Relaxed structures: HfS3 on HfSeS

In the stack, the two sheets are strained by up to about 3% to share a cell.

The stack (Hf22S46Se10), relaxed in r2SCAN+rVV10:
78
Lattice="6.3172 0 0 -0.0518 18.0388 0 0 0 26.2127" pbc="T T F"
Se 2.099 0.001 6.97
Se 5.253 1.805 6.976
Se 2.09 3.608 6.98
Se 5.244 5.412 6.983
Se 2.081 7.214 6.982
Se 5.236 9.016 6.979
Se 2.072 10.818 6.972
Se 5.224 12.622 6.966
Se 2.061 14.43 6.965
Se 5.212 16.235 6.964
Hf 6.314 -0.002 8.601
Hf 3.151 1.801 8.607
Hf 6.306 3.607 8.611
Hf 3.141 5.414 8.615
Hf -0.02 7.218 8.615
Hf 3.136 9.023 8.611
Hf -0.028 10.829 8.606
Hf 3.123 12.629 8.598
Hf -0.041 14.431 8.593
Hf 3.113 16.237 8.597
S 1.053 1.797 10.021
S 4.204 3.608 10.026
S 1.044 5.41 10.032
S 4.2 7.221 10.032
S 1.037 9.03 10.027
S 4.193 10.832 10.018
S 1.024 12.637 10.013
S 4.179 14.431 10.004
S 1.013 16.234 10.005
S 4.163 18.035 10.017
S 3.296 1.425 13.369
S 1.609 2.628 13.391
S 5.403 4.432 13.375
S 3.699 5.611 13.375
S 1.178 7.436 13.373
S 5.8 8.626 13.371
S 3.27 10.431 13.392
S 1.58 11.628 13.386
S 5.366 13.451 13.364
S 3.669 14.641 13.401
S 1.162 16.456 13.409
S 5.782 17.643 13.367
Hf 1.405 0.52 14.917
Hf 3.508 3.521 14.915
Hf 5.599 6.527 14.909
Hf 1.376 9.53 14.917
Hf 3.478 12.535 14.917
Hf 5.574 15.546 14.918
S 5.613 2.015 15.808
S 1.393 5.023 15.809
S 3.49 8.027 15.808
S 5.587 11.035 15.809
S 1.367 14.04 15.81
S 3.465 17.049 15.809
S 2.458 2.015 16.746
S 4.554 5.023 16.744
S 0.332 8.025 16.745
S 2.429 11.034 16.747
S 4.529 14.039 16.747
S 0.305 17.05 16.747
Hf 4.566 0.514 17.64
Hf 0.346 3.52 17.638
Hf 2.443 6.526 17.639
Hf 4.539 9.533 17.639
Hf 0.32 12.539 17.64
Hf 2.417 15.546 17.639
S 0.146 1.421 19.171
S 4.767 2.612 19.175
S 2.243 4.427 19.171
S 0.546 5.618 19.175
S 4.34 7.433 19.171
S 2.644 8.625 19.175
S 0.119 10.44 19.171
S 4.74 11.63 19.175
S 2.217 13.447 19.171
S 0.521 14.638 19.175
S 4.313 16.453 19.171
S 2.617 17.644 19.175
